Relaxed point defects in CdMg7Cu8P8 (Pm)

Each is one defect in a periodic cell, named by the atoms that it adds and removes. Nearby atoms may have rearranged, and its site needn't be the most stable one. Unless it was free, the lattice is the bulk crystal's, which may come from another functional.

Mg in place of one P atom (Cd2Cu16Mg15P15, charge -3), loosely relaxed in r2SCAN:
48
Lattice="-6.513 0 7.093 6.5628 0 7.0933 -6.5379 7.6974 -0.0002" pbc="T T T"
Mg -0.208 1.839 2.31
Mg -6.743 5.837 2.298
P -4.929 3.859 2.68
Mg -4.674 7.695 2.676
Cu -2.555 0.006 3.148
Cu -2.489 3.798 3.095
Cu -4.169 1.981 3.953
Cu -3.988 5.676 4.008
P -1.772 1.958 4.423
P -1.624 5.607 4.44
P -8.285 5.714 4.423
Cd -6.285 7.668 4.683
Mg 0.248 3.808 4.835
Mg -6.296 3.912 4.829
Mg -3.188 7.696 5.727
Mg -3.043 3.826 5.833
Mg -3.102 0.008 5.879
P -4.891 1.976 6.213
P 1.63 2.029 6.271
P -4.905 5.706 6.309
Cu -0.824 1.911 6.643
Cu -7.311 1.958 6.669
Cu -0.822 5.7 6.679
Cu -7.417 5.781 6.684
Cu 0.797 0.008 7.452
Cu -12.308 7.682 7.499
Cu -5.713 3.845 7.56
Cu 0.89 3.889 7.55
P -1.691 7.691 7.917
P -8.14 3.805 7.982
P -1.597 3.828 7.979
P -8.146 7.689 8.019
Mg 3.044 1.933 8.381
Mg -3.497 2.031 8.377
Mg -10.023 5.676 8.362
Mg -3.461 5.763 8.407
Mg -0.176 1.941 9.363
Mg -6.709 5.76 9.372
P 1.68 0.007 9.691
P -4.891 3.881 9.786
Cu -2.455 3.889 10.197
Cu -2.221 0.011 10.327
Cu -3.964 2.02 11.11
Cu -4.11 5.719 11.072
P -1.585 2.079 11.534
Cd 0.177 0.002 11.887
Mg -3.044 3.87 12.929
P -4.893 5.746 13.309

Mg in place of one P atom (Cd2Cu16Mg15P15, charge +2, atomic moments summing to 0.5 μB), loosely relaxed in r2SCAN:
48
Lattice="-6.513 0 7.093 6.5628 0 7.0933 -6.5379 7.6974 -0.0002" pbc="T T T"
Mg -6.872 5.7 2.246
Mg -0.276 1.958 2.253
Mg -4.647 7.675 2.587
P -4.88 3.949 2.651
Cu -2.437 3.775 3.112
Cu -9.061 7.687 3.126
Cu -4.127 1.991 3.949
Cu -4.063 5.682 4.048
P -1.707 1.896 4.419
P -1.709 5.688 4.39
P -8.233 5.769 4.443
Mg -6.312 3.891 4.841
Cd -6.243 7.668 4.751
Mg 0.168 3.802 4.881
Mg -3.047 3.83 5.827
Mg -3.099 7.674 5.808
Mg -3.092 0.038 5.865
P -4.939 1.996 6.225
P 1.608 1.973 6.29
P -4.916 5.734 6.318
Cu -7.388 1.939 6.603
Cu -0.869 5.745 6.617
Cu -0.848 1.877 6.67
Cu -7.35 5.782 6.696
Cu -5.782 0.054 7.405
Cu 0.875 3.85 7.528
Cu -5.699 7.694 7.497
Cu -5.673 3.856 7.601
P -8.071 3.792 7.951
P -1.57 3.836 7.957
P -8.172 7.688 8.013
P -1.555 7.669 7.972
Mg -3.398 2.114 8.313
Mg -9.818 5.591 8.324
Mg 3.135 1.914 8.367
Mg -3.434 5.753 8.41
Mg -0.171 1.949 9.342
Mg -6.685 5.757 9.367
P 1.727 0.022 9.695
P -4.827 3.847 9.901
Cu -2.392 3.913 10.232
Cu -2.186 0.001 10.289
Cu -4.031 2.019 11.174
Cu -4.092 5.827 11.157
P -1.694 1.943 11.488
Cd -6.303 7.687 11.834
Mg -3.035 3.875 12.92
P -4.912 5.786 13.436

Mg in place of one P atom (Cd2Cu16Mg15P15, charge -2, atomic moments summing to 0.5 μB), loosely relaxed in r2SCAN:
48
Lattice="-6.513 0 7.093 6.5628 0 7.0933 -6.5379 7.6974 -0.0002" pbc="T T T"
Mg -0.26 1.835 2.282
Mg -6.812 5.847 2.285
Mg 1.845 0.006 2.706
P -4.923 3.954 2.652
Cu -2.581 0.001 3.136
Cu -2.485 3.801 3.093
Cu -4.182 2.03 3.927
Cu -3.978 5.681 4.049
P -1.772 1.942 4.406
P -1.624 5.623 4.429
P -8.308 5.712 4.431
Cd -6.31 7.625 4.709
Mg 0.224 3.798 4.841
Mg -6.297 3.917 4.824
Mg -3.036 3.819 5.832
Mg -3.18 7.68 5.753
Mg -3.099 0.018 5.868
P -4.893 1.984 6.2
P 1.617 1.995 6.256
P -4.909 5.696 6.333
Cu -0.832 1.892 6.628
Cu -7.312 1.956 6.655
Cu -0.82 5.716 6.671
Cu -7.419 5.768 6.692
Cu -5.745 0.029 7.506
Cu 0.882 3.878 7.523
Cu -5.743 7.691 7.465
Cu -5.709 3.83 7.577
P -1.68 7.686 7.914
P -8.133 3.795 7.973
P -1.591 3.826 7.966
P -8.139 7.692 8.023
Mg -3.465 2.009 8.342
Mg -9.951 5.691 8.344
Mg 3.058 1.929 8.363
Mg -3.459 5.748 8.412
Mg -0.173 1.957 9.354
Mg -6.698 5.744 9.373
P 1.672 0.014 9.696
P -4.878 3.808 9.818
Cu -2.44 3.892 10.189
Cu -2.226 0.027 10.34
Cu -4.13 5.729 11.088
Cu -3.905 2.032 11.154
P -1.576 2.061 11.525
Cd -6.35 7.696 11.888
Mg -3.048 3.882 12.934
P -4.905 5.772 13.343

Mg in place of one Cu atom (Cd2Cu15Mg15P16, charge +1), loosely relaxed in r2SCAN:
48
Lattice="-6.513 0 7.093 6.5628 0 7.0933 -6.5379 7.6974 -0.0002" pbc="T T T"
Mg -0.242 1.996 2.342
Mg -6.784 5.696 2.338
P -4.888 3.867 2.705
P -4.822 7.696 2.694
Cu -2.47 0.009 3.113
Cu -2.463 3.842 3.114
Cu -4.086 1.951 3.969
Cu -4.065 5.742 4.008
P -1.697 1.959 4.437
P -8.226 5.731 4.427
P -1.676 5.722 4.408
Cd 0.189 0 4.819
Mg 0.21 3.84 4.852
Mg -6.329 3.862 4.852
Mg 3.475 0 5.835
Mg -3.039 3.859 5.833
Mg -9.53 7.689 5.799
P -4.885 1.97 6.244
P 1.636 1.978 6.273
P -4.905 5.739 6.264
Cu -0.817 1.925 6.687
Cu -7.382 1.953 6.679
Cu -0.848 5.728 6.673
Cu -7.356 5.759 6.691
Mg -12.172 7.685 7.481
Cu -5.688 7.696 7.499
Cu -5.697 3.838 7.555
Cu 0.841 3.879 7.559
P -8.125 3.841 7.979
P -1.588 3.838 7.979
P -8.126 7.69 7.986
P -1.567 7.688 7.984
Mg -3.398 1.978 8.401
Mg 3.086 1.96 8.384
Mg -9.937 5.723 8.4
Mg -3.45 5.744 8.38
Mg -0.171 1.935 9.362
Mg -6.707 5.757 9.361
P 1.744 0.009 9.7
P -4.858 3.851 9.797
Cu -2.418 0.004 10.239
Cu -2.435 3.85 10.208
Cu -4.057 5.752 11.041
Cu -4.057 1.955 11.105
P -1.663 1.966 11.513
Cd 0.199 0.001 11.772
Mg -3.011 3.835 12.922
P -4.858 5.734 13.31

Cu in place of one P atom (Cd2Cu17Mg14P15, charge +2), loosely relaxed in r2SCAN:
48
Lattice="-6.513 0 7.093 6.5628 0 7.0933 -6.5379 7.6974 -0.0002" pbc="T T T"
Mg -6.761 5.783 2.243
Mg -0.216 1.909 2.274
Cu -4.724 7.682 2.629
P -4.889 3.905 2.652
Cu -2.461 3.781 3.101
Cu -9.076 7.675 3.109
Cu -4.107 1.962 3.977
Cu -4.111 5.669 4.021
P -1.704 1.904 4.409
P -1.761 5.715 4.363
P -8.216 5.78 4.42
Cd 0.296 0.008 4.72
Mg -6.336 3.872 4.845
Mg 0.143 3.809 4.871
Mg -3.062 0.023 5.845
Mg -3.065 3.815 5.845
Mg -3.09 7.69 5.802
P -4.947 1.954 6.291
P 1.607 1.972 6.267
P -4.932 5.744 6.279
Cu -7.406 1.938 6.619
Cu -0.907 5.76 6.61
Cu -0.852 1.892 6.67
Cu -7.35 5.76 6.691
Cu -5.776 0.007 7.449
Cu 0.837 3.855 7.523
Cu -5.693 7.693 7.497
Cu -5.699 3.842 7.611
P -8.1 3.815 7.957
P -1.591 3.833 7.956
P -8.133 7.687 7.983
P -1.549 7.675 7.98
Mg 3.13 1.924 8.365
Mg -3.402 1.986 8.405
Mg -9.916 5.724 8.39
Mg -3.434 5.746 8.397
Mg -0.189 1.946 9.341
Mg -6.723 5.763 9.364
P 1.711 0.025 9.711
P -4.844 3.857 9.892
Cu -2.322 0.025 10.22
Cu -2.405 3.921 10.229
Cu -4.076 1.975 11.119
Cu -4.086 5.819 11.147
P -1.721 1.936 11.478
Cd -6.326 7.691 11.846
Mg -3.047 3.881 12.931
P -4.933 5.786 13.427

Cu in place of one P atom (Cd2Cu17Mg14P15, charge -2), relaxed in r2SCAN:
48
Lattice="-6.513 0 7.093 6.5628 0 7.0933 -6.5379 7.6974 -0.0002" pbc="T T T"
Mg -0.164 1.746 2.273
Mg -6.699 5.981 2.304
P -4.91 3.997 2.636
Cu 1.798 0.046 2.673
Cu -2.509 3.828 3.092
Cu -9.109 7.696 3.115
Cu -4.157 2.042 3.916
Cu -4.057 5.782 4.039
P -1.723 1.925 4.365
P -8.282 5.722 4.415
P -1.646 5.651 4.417
Cd -6.188 7.602 4.715
Mg 0.198 3.804 4.845
Mg -6.291 3.904 4.822
Mg -3.033 0.024 5.829
Mg -3.027 3.813 5.837
Mg -3.149 7.666 5.756
P -4.872 1.982 6.193
P 1.621 1.986 6.249
P -4.894 5.675 6.366
Cu -0.828 1.884 6.601
Cu -7.302 1.943 6.666
Cu -0.821 5.726 6.689
Cu -7.402 5.755 6.68
Cu -5.637 0.054 7.514
Cu 0.849 3.869 7.515
Cu -5.702 7.684 7.478
Cu -5.718 3.805 7.604
P -1.668 7.684 7.904
P -8.132 3.809 7.973
P -1.591 3.8 7.97
P -8.076 7.691 7.992
Mg 3.102 1.927 8.348
Mg -3.493 1.836 8.385
Mg -3.415 5.718 8.42
Mg -9.984 5.884 8.421
Mg -0.178 1.96 9.343
Mg -6.705 5.73 9.364
P 1.684 0.014 9.71
P -4.869 3.759 9.853
Cu -2.436 3.881 10.194
Cu -2.326 0.049 10.287
Cu -4.104 5.739 11.112
Cu -3.888 1.99 11.164
P -1.564 2.032 11.52
Cd -6.345 7.683 11.898
Mg -3.03 3.9 12.947
P -4.89 5.78 13.384

Cu in place of one P atom (Cd2Cu17Mg14P15, charge -4), loosely relaxed in r2SCAN:
48
Lattice="-6.513 0 7.093 6.5628 0 7.0933 -6.5379 7.6974 -0.0002" pbc="T T T"
Mg -0.078 1.732 2.344
Mg -6.61 5.957 2.333
Cu 1.783 0.003 2.632
P -4.941 3.852 2.69
Cu -2.542 0.008 3.128
Cu -2.532 3.839 3.098
Cu -4.151 1.975 3.956
Cu -4.045 5.752 3.993
P -1.744 1.961 4.395
P -8.257 5.713 4.391
P -1.635 5.623 4.451
Cd -6.152 7.675 4.673
Mg 0.241 3.82 4.835
Mg -6.304 3.895 4.833
Mg 3.373 0.003 5.708
Mg -3.045 0.005 5.835
Mg -3.04 3.814 5.84
P -4.879 1.967 6.21
P 1.638 2.054 6.285
P -4.896 5.693 6.325
Cu -0.815 1.913 6.62
Cu -7.323 1.957 6.701
Cu -0.83 5.708 6.714
Cu -7.402 5.778 6.659
Cu -5.719 0 7.493
Cu 0.83 0.016 7.457
Cu -5.737 3.826 7.569
Cu 0.849 3.906 7.566
P -1.696 7.697 7.906
P -8.157 3.833 7.987
P -1.619 3.797 7.986
P -8.094 7.692 7.984
Mg -3.568 1.835 8.439
Mg 3.058 1.953 8.388
Mg -3.439 5.743 8.416
Mg -10.13 5.876 8.426
Mg -0.195 1.941 9.362
Mg -6.734 5.751 9.367
P 1.677 0.004 9.703
P -4.901 3.881 9.788
Cu -2.353 0.002 10.243
Cu -2.49 3.845 10.201
Cu -4.025 1.946 11.095
Cu -4.083 5.706 11.075
P -1.593 2.057 11.542
Cd 0.16 0 11.893
Mg -3.034 3.879 12.937
P -4.885 5.746 13.297

Cu in place of one P atom (Cd2Cu17Mg14P15, charge +1, atomic moments summing to 0.5 μB), relaxed in r2SCAN:
48
Lattice="-6.513 0 7.093 6.5628 0 7.0933 -6.5379 7.6974 -0.0002" pbc="T T T"
Mg -6.739 5.821 2.247
Mg -0.184 1.867 2.254
Cu 1.81 0.016 2.606
P -4.894 3.925 2.659
Cu -2.471 3.792 3.104
Cu -9.071 7.685 3.104
Cu -4.121 1.978 3.951
Cu -4.11 5.752 4.013
P -1.696 1.891 4.394
P -1.733 5.693 4.389
P -8.221 5.772 4.413
Cd -6.187 7.673 4.713
Mg -6.329 3.883 4.834
Mg 0.153 3.805 4.871
Mg -3.067 0.027 5.837
Mg -3.064 3.823 5.837
Mg -3.11 7.673 5.799
P -4.937 1.987 6.223
P 1.598 1.978 6.291
P -4.93 5.73 6.315
Cu -7.388 1.939 6.626
Cu -0.882 5.74 6.635
Cu -0.869 1.884 6.662
Cu -7.37 5.772 6.682
Cu -5.722 0.043 7.464
Cu 0.826 3.851 7.536
Cu -5.709 7.692 7.495
Cu -5.707 3.845 7.604
P -1.571 7.672 7.95
P -8.108 3.816 7.966
P -1.605 3.819 7.971
P -8.15 7.683 7.992
Mg 3.131 1.921 8.367
Mg -3.472 1.954 8.377
Mg -3.431 5.741 8.407
Mg -9.945 5.754 8.396
Mg -0.199 1.943 9.344
Mg -6.723 5.751 9.364
P 1.706 0.013 9.707
P -4.845 3.837 9.892
Cu -2.414 3.905 10.228
Cu -2.313 0.008 10.251
Cu -4.088 5.812 11.143
Cu -4.053 1.969 11.156
P -1.709 1.936 11.489
Cd -6.329 7.684 11.864
Mg -3.047 3.888 12.938
P -4.924 5.771 13.41

Cu in place of one P atom (Cd2Cu17Mg14P15, charge -1, atomic moments summing to 0.6 μB), relaxed in r2SCAN:
48
Lattice="-6.513 0 7.093 6.5628 0 7.0933 -6.5379 7.6974 -0.0002" pbc="T T T"
Mg -0.15 1.781 2.244
Mg -6.694 5.938 2.27
Cu 1.811 0.043 2.635
P -4.892 3.974 2.652
Cu -2.484 3.81 3.099
Cu -9.082 7.696 3.098
Cu -4.138 2.015 3.917
Cu -4.069 5.796 4.033
P -1.69 1.895 4.371
P -1.678 5.662 4.419
P -8.245 5.75 4.408
Cd -6.148 7.625 4.721
Mg -6.303 3.895 4.824
Mg 0.19 3.803 4.858
Mg -3.046 0.024 5.83
Mg -3.035 3.815 5.838
Mg -3.138 7.668 5.776
P -4.887 1.995 6.182
P 1.608 1.99 6.287
P -4.905 5.691 6.358
Cu -7.323 1.941 6.649
Cu -0.854 1.877 6.63
Cu -0.833 5.724 6.673
Cu -7.392 5.769 6.676
Cu -5.632 0.057 7.5
Cu 0.835 3.866 7.538
Cu -5.709 7.685 7.488
Cu -5.715 3.82 7.602
P -1.631 7.68 7.9
P -8.12 3.815 7.97
P -1.6 3.807 7.978
P -8.11 7.683 8.003
Mg -3.507 1.876 8.369
Mg 3.124 1.924 8.353
Mg -3.416 5.73 8.415
Mg -9.984 5.844 8.407
Mg -0.186 1.955 9.348
Mg -6.713 5.734 9.366
P 1.694 0.012 9.709
P -4.852 3.789 9.868
Cu -2.429 3.891 10.212
Cu -2.31 0.031 10.294
Cu -4.094 5.773 11.114
Cu -3.954 1.972 11.177
P -1.621 1.995 11.515
Cd -6.331 7.68 11.894
Mg -3.032 3.9 12.944
P -4.896 5.761 13.377

Cu in place of one P atom (Cd2Cu17Mg14P15, charge -3, atomic moments summing to 0.5 μB), loosely relaxed in r2SCAN:
48
Lattice="-6.513 0 7.093 6.5628 0 7.0933 -6.5379 7.6974 -0.0002" pbc="T T T"
Mg -0.126 1.731 2.314
Mg -6.662 5.973 2.317
Cu 1.782 0.017 2.652
P -4.931 3.932 2.66
Cu -2.567 0.002 3.12
Cu -2.53 3.837 3.094
Cu -4.167 2.014 3.93
Cu -4.051 5.765 4.021
P -1.744 1.944 4.379
P -1.646 5.636 4.437
P -8.274 5.718 4.399
Cd -6.172 7.646 4.694
Mg 0.215 3.812 4.841
Mg -6.309 3.901 4.826
Mg -3.163 7.682 5.739
Mg -3.042 0.013 5.83
Mg -3.04 3.811 5.838
P -4.882 1.977 6.201
P 1.624 2.018 6.273
P -4.901 5.682 6.347
Cu -0.829 1.894 6.611
Cu -7.323 1.948 6.685
Cu -0.828 5.722 6.702
Cu -7.412 5.767 6.669
Cu -5.675 0.028 7.499
Cu 0.841 3.894 7.54
Cu -5.712 7.695 7.469
Cu -5.74 3.811 7.586
P -1.685 7.69 7.907
P -8.155 3.822 7.977
P -1.613 3.8 7.973
P -8.09 7.691 7.993
Mg -3.535 1.829 8.41
Mg 3.075 1.942 8.37
Mg -3.433 5.73 8.417
Mg -10.067 5.885 8.418
Mg -0.192 1.954 9.353
Mg -6.726 5.736 9.367
P 1.673 0.007 9.707
P -4.888 3.816 9.815
Cu -2.472 3.856 10.193
Cu -2.342 0.024 10.276
Cu -3.97 1.963 11.132
Cu -4.099 5.715 11.086
P -1.595 2.042 11.531
Cd -6.368 7.693 11.896
Mg -3.039 3.888 12.939
P -4.892 5.764 13.333

Cu in place of one Mg atom (Cd2Cu17Mg13P16, charge -1), loosely relaxed in r2SCAN:
48
Lattice="-6.513 0 7.093 6.5628 0 7.0933 -6.5379 7.6974 -0.0002" pbc="T T T"
Mg -0.217 1.923 2.282
Mg -6.764 5.78 2.271
P 1.666 0.005 2.624
P -4.914 3.861 2.678
Cu -2.518 0.032 3.107
Cu -2.505 3.852 3.105
Cu -4.116 1.945 3.966
Cu -4.103 5.754 3.963
P -1.709 1.968 4.406
P -1.703 5.716 4.411
P -8.211 5.767 4.409
Cd 0.206 0.027 4.801
Mg -6.281 3.857 4.847
Mg 0.256 3.85 4.871
Mg 3.454 0 5.826
Mg -3.039 3.844 5.841
Mg -9.62 7.682 5.827
P -4.886 1.977 6.266
P 1.601 1.956 6.268
P -4.901 5.731 6.257
Cu -7.314 1.896 6.678
Cu -0.853 1.907 6.667
Cu -7.356 5.759 6.688
Cu -0.859 5.757 6.682
Cu 0.806 -0.001 7.495
Cu 0.813 3.849 7.531
Cu -12.257 7.671 7.5
Cu -5.68 3.852 7.583
P 4.911 0.003 7.975
P -8.106 3.836 7.994
P -1.607 3.832 7.991
P -8.163 7.669 7.981
Mg 3.091 1.999 8.314
Mg -9.989 5.694 8.305
Mg -3.462 1.949 8.418
Mg -3.459 5.756 8.405
Mg -0.196 1.91 9.358
Mg -6.738 5.759 9.379
P 1.694 0.003 9.721
P -4.867 3.856 9.811
Cu -2.436 3.87 10.237
Cu -9.041 7.675 10.203
Cu -4.034 5.72 11.135
Cu -4.008 2.031 11.175
P -1.649 1.922 11.499
Cd -6.309 7.664 11.901
Cu -2.274 3.795 12.86
P -4.921 5.75 13.347

Cu in place of one Cd atom (CdCu17Mg14P16, charge -1), loosely relaxed in r2SCAN:
48
Lattice="-6.513 0 7.093 6.5628 0 7.0933 -6.5379 7.6974 -0.0002" pbc="T T T"
Mg -0.207 1.874 2.316
Mg -6.738 5.83 2.341
P 1.666 0.005 2.701
P -4.9 3.849 2.697
Cu -2.465 3.814 3.131
Cu -8.954 7.689 3.133
Cu -4.06 1.933 3.994
Cu -4.136 5.766 3.987
P -1.654 1.903 4.431
P -8.208 5.748 4.416
P -1.688 5.724 4.416
Cu 0.549 0.237 4.747
Mg 0.194 3.838 4.847
Mg -6.342 3.865 4.842
Mg -3.05 3.838 5.833
Mg -9.524 7.679 5.817
Mg -3.095 7.683 5.815
P -4.924 5.751 6.234
P -4.886 1.96 6.267
P 1.632 1.957 6.256
Cu -0.785 1.873 6.64
Cu -7.325 5.803 6.625
Cu -7.355 1.926 6.682
Cu -0.816 5.755 6.695
Cu -5.688 7.68 7.424
Cu -5.719 3.845 7.549
Cu -12.222 7.693 7.526
Cu 0.807 3.846 7.557
P -8.138 3.843 7.975
P -1.601 3.825 7.981
P -8.115 7.682 7.979
P -1.596 7.683 7.961
Mg -3.447 1.916 8.395
Mg 3.094 1.938 8.378
Mg -3.455 5.746 8.369
Mg -9.987 5.769 8.397
Mg -0.192 1.904 9.354
Mg -6.733 5.771 9.353
P 1.724 0.004 9.704
P -4.89 3.853 9.79
Cu -2.449 3.861 10.219
Cu -8.984 7.691 10.215
Cu -4.091 1.955 11.083
Cu -4.044 5.748 11.075
P -1.667 1.945 11.511
Cd -6.289 7.692 11.893
Mg -3.02 3.852 12.915
P -4.873 5.738 13.352

Cd in place of one P atom (Cd3Cu16Mg14P15, charge +1), loosely relaxed in r2SCAN:
48
Lattice="-6.513 0 7.093 6.5628 0 7.0933 -6.5379 7.6974 -0.0002" pbc="T T T"
Mg -0.263 1.908 2.21
Mg -6.837 5.759 2.236
Cd 1.829 0.054 2.613
P -4.892 3.958 2.658
Cu -2.462 3.785 3.108
Cu -9.068 7.691 3.104
Cu -4.145 1.994 3.918
Cu -4.071 5.72 4.067
P -1.704 1.881 4.392
P -1.7 5.653 4.416
P -8.249 5.756 4.423
Mg -6.322 3.891 4.825
Cd -6.27 7.63 4.827
Mg 0.176 3.8 4.869
Mg -3.105 0.033 5.85
Mg -3.055 3.821 5.824
Mg -3.138 7.665 5.794
P -4.94 2.013 6.159
P 1.586 1.986 6.312
P -4.926 5.716 6.354
Cu -7.38 1.946 6.603
Cu -0.858 5.725 6.638
Cu -0.882 1.879 6.662
Cu -7.388 5.777 6.692
Cu -5.743 0.072 7.396
Cu 0.841 3.851 7.542
Cu -5.72 7.691 7.511
Cu -5.703 3.846 7.584
P -1.602 7.671 7.921
P -8.102 3.799 7.965
P -1.596 3.823 7.972
P -8.161 7.682 8.013
Mg -3.478 2.047 8.286
Mg 3.122 1.912 8.361
Mg -9.889 5.673 8.354
Mg -3.438 5.749 8.412
Mg -0.189 1.949 9.349
Mg -6.697 5.736 9.367
P 1.713 0.011 9.699
P -4.843 3.829 9.878
Cu -2.415 3.899 10.22
Cu -8.697 7.661 10.309
Cu -4.109 5.81 11.141
Cu -4.01 2.077 11.249
P -1.695 1.941 11.493
Cd -6.318 7.675 11.852
Mg -3.039 3.908 12.946
P -4.918 5.759 13.398

Cd in place of one P atom (Cd3Cu16Mg14P15, charge +3), loosely relaxed in r2SCAN:
48
Lattice="-6.513 0 7.093 6.5628 0 7.0933 -6.5379 7.6974 -0.0002" pbc="T T T"
Mg -0.198 1.939 2.289
Mg -6.638 5.895 2.332
P 1.747 0.025 2.673
P -4.903 3.856 2.719
Cu -2.427 3.834 3.102
Cu -2.434 0.003 3.167
Cu -4.126 1.928 3.984
Cu -4.072 5.777 3.953
P -1.722 1.932 4.426
P -8.298 5.703 4.363
P -1.709 5.724 4.406
Mg -6.403 3.822 4.836
Cd -6.333 7.659 4.77
Mg 0.174 3.845 4.896
Mg -3.225 3.837 5.672
Mg -3.092 0.022 5.832
Mg -3.057 7.673 5.842
P -4.932 1.981 6.289
P 1.6 1.964 6.3
P -4.921 5.718 6.255
Cu -0.758 1.76 6.581
Cu -7.39 5.703 6.622
Cu -0.757 5.993 6.563
Cu -7.394 1.884 6.674
Cu -5.664 0.056 7.54
Cu -5.664 7.604 7.496
Cu 1.078 3.828 7.558
Cu -5.784 3.854 7.555
Cd -1.474 3.877 7.887
P -8.098 7.687 7.913
P -8.128 3.809 7.985
P -1.566 7.634 8.042
Mg -3.528 1.888 8.415
Mg 3.121 1.909 8.408
Mg -9.945 5.756 8.389
Mg -3.556 5.825 8.448
Mg -0.089 1.788 9.379
Mg -6.728 5.766 9.366
P 1.735 0.004 9.759
P -4.856 3.866 9.794
Cu -2.405 0.002 10.163
Cu -2.589 3.856 10.296
Cu -4.13 1.927 11.153
Cu -4.172 5.757 11.165
P -1.73 1.967 11.477
Cd 0.222 0.071 11.866
Mg -3.046 3.853 12.967
P -4.933 5.763 13.41

Cd in place of one P atom (Cd3Cu16Mg14P15, charge -1), loosely relaxed in r2SCAN:
48
Lattice="-6.513 0 7.093 6.5628 0 7.0933 -6.5379 7.6974 -0.0002" pbc="T T T"
Mg -0.299 1.865 2.234
Mg -6.837 5.852 2.278
P -4.917 3.992 2.633
Cd 1.763 0.053 2.711
Cu -2.579 0 3.12
Cu -2.493 3.805 3.096
Cu -4.173 2.033 3.922
Cu -4.025 5.673 4.088
P -1.75 1.923 4.384
P -1.647 5.647 4.406
P -8.322 5.715 4.441
Mg 0.192 3.8 4.842
Mg -6.287 3.898 4.824
Cd -6.368 7.56 4.81
Mg -3.033 3.807 5.835
Mg -3.172 7.662 5.75
Mg -3.091 0.025 5.856
P -4.889 1.977 6.207
P 1.609 1.972 6.228
P -4.909 5.674 6.354
Cu -0.827 1.888 6.613
Cu -7.327 1.967 6.638
Cu -7.411 5.74 6.708
Cu -0.839 5.718 6.659
Cu -5.782 0.051 7.445
Cu 0.871 3.854 7.501
Cu -5.709 7.683 7.482
Cu -5.703 3.817 7.598
P -1.686 7.684 7.903
P -8.135 3.798 7.97
P -1.585 3.819 7.96
P -8.094 7.693 7.994
Mg 3.072 1.918 8.337
Mg -3.434 1.954 8.347
Mg -9.897 5.745 8.379
Mg -3.446 5.729 8.414
Mg -0.166 1.965 9.343
Mg -6.687 5.74 9.37
P 1.685 0.016 9.701
P -4.869 3.771 9.85
Cu -2.41 3.907 10.184
Cu -2.219 0.06 10.307
Cu -4.141 5.764 11.117
Cu -3.845 2.079 11.193
P -1.558 2.046 11.511
Cd -6.347 7.686 11.867
Mg -3.048 3.905 12.952
P -4.911 5.786 13.408

Cd in place of one P atom (Cd3Cu16Mg14P15, charge -3), loosely relaxed in r2SCAN:
48
Lattice="-6.513 0 7.093 6.5628 0 7.0933 -6.5379 7.6974 -0.0002" pbc="T T T"
Mg -0.202 1.849 2.306
Mg -6.729 5.833 2.298
P -4.926 3.841 2.688
Cd -4.764 7.695 2.655
Cu -2.54 0.009 3.141
Cu -2.494 3.809 3.094
Cu -4.158 1.967 3.963
Cu -4.001 5.655 4.038
P -1.76 1.969 4.42
P -1.628 5.615 4.436
P -8.277 5.71 4.417
Mg 0.252 3.82 4.834
Mg -6.297 3.895 4.833
Cd -6.327 7.678 4.76
Mg 3.35 0.004 5.713
Mg -3.042 3.816 5.841
Mg -3.09 0.005 5.868
P -4.889 1.969 6.222
P 1.638 2.04 6.278
P -4.902 5.696 6.312
Cu -0.814 1.924 6.646
Cu -7.333 1.969 6.672
Cu -0.834 5.698 6.68
Cu -7.397 5.772 6.678
Cu -12.344 7.682 7.407
Cu 0.83 0.011 7.463
Cu -5.71 3.836 7.56
Cu 0.879 3.893 7.557
P -1.696 7.694 7.908
P -8.144 3.823 7.984
P -1.598 3.824 7.982
P -8.098 7.693 7.994
Mg 3.052 1.939 8.382
Mg -3.492 1.971 8.403
Mg -10.04 5.734 8.394
Mg -3.455 5.759 8.404
Mg -0.169 1.94 9.364
Mg -6.706 5.756 9.369
P 1.695 0.004 9.696
P -4.887 3.887 9.783
Cu -2.455 3.876 10.192
Cu -2.213 0.004 10.293
Cu -3.98 2.048 11.136
Cu -4.098 5.721 11.075
P -1.59 2.067 11.529
Cd 0.17 0.001 11.857
Mg -3.035 3.879 12.936
P -4.887 5.742 13.311

Cd in place of one P atom (Cd3Cu16Mg14P15, charge +2, atomic moments summing to 0.5 μB), loosely relaxed in r2SCAN:
48
Lattice="-6.513 0 7.093 6.5628 0 7.0933 -6.5379 7.6974 -0.0002" pbc="T T T"
Mg -0.198 1.944 2.289
Mg -6.655 5.873 2.308
P 1.734 0.03 2.653
P -4.916 3.855 2.708
Cu -2.446 3.835 3.112
Cu -2.441 0.007 3.16
Cu -4.134 1.943 3.998
Cu -4.106 5.764 3.955
P -1.723 1.93 4.413
P -8.284 5.703 4.36
P -1.713 5.748 4.355
Mg -6.401 3.816 4.837
Cd -6.326 7.641 4.755
Mg 0.149 3.866 4.907
Mg -3.162 3.889 5.696
Mg -3.085 0.019 5.828
Mg -3.051 7.666 5.851
P -4.916 2.002 6.296
P 1.606 1.973 6.295
P -4.928 5.728 6.254
Cu -0.738 1.748 6.549
Cu -7.393 5.705 6.619
Cu -0.786 5.907 6.582
Cu -7.403 1.883 6.697
Cu -5.682 0.054 7.521
Cu 1.099 3.855 7.536
Cu -5.661 7.62 7.499
Cu -5.777 3.855 7.561
Cd -1.474 3.835 7.913
P -8.098 7.69 7.903
P -8.133 3.822 7.997
P -1.575 7.632 8.034
Mg -3.499 1.904 8.432
Mg 3.113 1.915 8.409
Mg -9.942 5.769 8.392
Mg -3.525 5.806 8.432
Mg -0.164 1.812 9.406
Mg -6.727 5.773 9.354
P 1.727 0.012 9.75
P -4.865 3.871 9.816
Cu -8.953 7.696 10.176
Cu -2.546 3.811 10.293
Cu -4.13 1.93 11.149
Cu -4.147 5.759 11.142
P -1.736 1.935 11.552
Cd 0.223 0.049 11.883
Mg -3.039 3.857 12.963
P -4.91 5.782 13.386
